Relaxed structures: Cmc21 Ag2GeS3(100) on P63/mmc MoTe2(0001)

1 cell of Ag2GeS3(100) on 4 of MoTe2(0001), with [001] along [1-100]; the film is strained by +1.4% and −4.5% in the plane and +1.8% along its normal. The learned potential PET-MAD placed the film on the substrate, for up to three pairs of terminations. DFT then relaxed up to 6 Å on each side of the interface, with the rest of the substrate held and the rest of the film rigid, and the same atoms of each slab alone.

The interface (16 Ag, 8 Ge, 16 Mo, 24 S and 32 Te atoms), relaxed in r2SCAN+rVV10:
96
Lattice="0 6.1415 0 -7.0916 0 0 0 0 64" pbc="T T F"
Te -5.324 1.024 7.187
Te -1.778 1.024 7.187
Te -3.551 4.094 7.187
Te -0.005 4.094 7.187
Mo -3.553 2.048 8.976
Mo -0.007 2.048 8.976
Mo -5.326 5.119 8.976
Mo -1.78 5.119 8.976
Te -5.325 1.024 10.77
Te -1.779 1.024 10.77
Te -3.552 4.094 10.77
Te -0.006 4.094 10.77
Te -3.546 2.047 14.248
Te 0 2.047 14.248
Te -5.319 5.118 14.248
Te -1.773 5.118 14.248
Mo -5.319 1.024 16.044
Mo -1.773 1.024 16.044
Mo -3.546 4.094 16.044
Mo 0 4.094 16.044
Te -3.546 2.047 17.839
Te 0 2.047 17.839
Te -5.319 5.118 17.839
Te -1.773 5.118 17.839
Te -5.319 1.024 21.368
Te -1.773 1.024 21.368
Te -3.546 4.094 21.368
Te 0 4.094 21.368
Mo -3.546 2.047 23.163
Mo 0 2.047 23.163
Mo -5.319 5.118 23.163
Mo -1.773 5.118 23.163
Te -5.319 1.024 24.959
Te -1.773 1.024 24.959
Te -3.546 4.094 24.959
Te 0 4.094 24.959
Te -7.079 2.043 28.428
Te -3.544 2.041 28.425
Te -5.298 5.112 28.425
Te -1.762 5.114 28.429
Mo -5.308 1.009 30.225
Mo -1.772 1.029 30.214
Mo -7.069 4.098 30.214
Mo -3.534 4.08 30.225
Te -3.546 2.03 32.021
Te -7.09 2.057 31.997
Te -5.296 5.1 32.021
Te -1.751 5.129 31.995
S -6.257 0.718 35.133
S -2.523 3.775 35.128
Ag -1.366 5.907 35.547
Ag -0.3 2.869 35.566
Ge -5.411 0.107 37.044
Ge -3.359 3.173 37.046
S -3.273 0.878 37.052
S -5.495 3.953 37.065
Ag -1.655 0.093 38.935
S -6.373 0.722 38.902
Ag -0.027 3.155 38.946
S -2.397 3.794 38.902
S -2.945 0.592 41.114
Ag -3.419 3.077 41.132
S -5.828 3.657 41.124
Ag -5.359 6.122 41.123
Ge -1.978 0.091 42.992
S -6.921 0.849 42.992
Ge -6.811 3.138 42.992
S -1.862 3.932 42.99
S -2.951 0.603 44.863
Ag -3.413 3.091 44.852
S -5.828 3.648 44.862
Ag -5.356 6.112 44.852
S -6.491 0.592 47.073
Ag -6.965 3.077 47.09
S -2.282 3.657 47.083
Ag -1.814 6.122 47.081
S -5.408 3.932 48.948
Ge -5.523 0.091 48.95
S -3.376 0.849 48.95
Ge -3.265 3.138 48.951
S -6.497 0.603 50.822
Ag -6.959 3.091 50.811
S -2.282 3.648 50.821
Ag -1.81 6.112 50.811
Ag -5.179 0.089 52.998
S -2.816 0.731 53.037
Ag -3.596 3.126 53.011
S -5.939 3.82 53.039
S -6.846 0.923 54.844
S -1.925 3.988 54.85
Ge -1.884 0.135 54.922
Ge -6.881 3.213 54.918
Ag -3.853 2.836 56.233
Ag -4.921 5.931 56.236
S -2.742 0.709 56.831
S -6.013 3.787 56.823

The strained slab of Cmc21 Ag2GeS3(100) alone (16 Ag, 8 Ge and 24 S atoms), relaxed in r2SCAN+rVV10:
48
Lattice="0 6.1415 0 -7.0916 0 0 0 0 35.84" pbc="T T F"
S -6.312 0.654 7.055
S -2.443 3.735 7.066
Ag -0.275 2.799 7.705
Ag -1.403 5.895 7.709
Ge -5.436 0.113 8.963
S -3.308 0.892 9.043
Ge -3.327 3.187 8.968
S -5.456 3.96 9.038
S -6.387 0.702 10.842
S -2.377 3.77 10.848
Ag -1.664 0.065 10.899
Ag -0.005 3.141 10.897
S -2.946 0.577 13.066
Ag -3.42 3.062 13.083
S -5.829 3.642 13.076
Ag -5.361 6.107 13.074
Ge -1.979 0.076 14.943
S -6.923 0.834 14.943
Ge -6.812 3.123 14.944
S -1.863 3.917 14.941
S -2.952 0.588 16.814
Ag -3.414 3.076 16.804
S -5.829 3.633 16.814
Ag -5.357 6.097 16.804
S -6.492 0.577 19.024
Ag -6.966 3.062 19.042
S -2.284 3.642 19.034
Ag -1.815 6.107 19.033
Ge -5.524 0.076 20.902
S -3.377 0.834 20.901
Ge -3.266 3.123 20.902
S -5.409 3.917 20.9
S -6.498 0.588 22.773
Ag -6.96 3.076 22.762
S -2.283 3.633 22.772
Ag -1.811 6.097 22.762
Ag -5.18 0.074 24.949
S -2.817 0.716 24.988
Ag -3.597 3.111 24.962
S -5.941 3.805 24.991
S -6.847 0.908 26.795
S -1.926 3.973 26.801
Ge -1.885 0.12 26.873
Ge -6.882 3.199 26.869
Ag -3.854 2.821 28.185
Ag -4.922 5.916 28.187
S -2.743 0.694 28.783
S -6.014 3.772 28.774
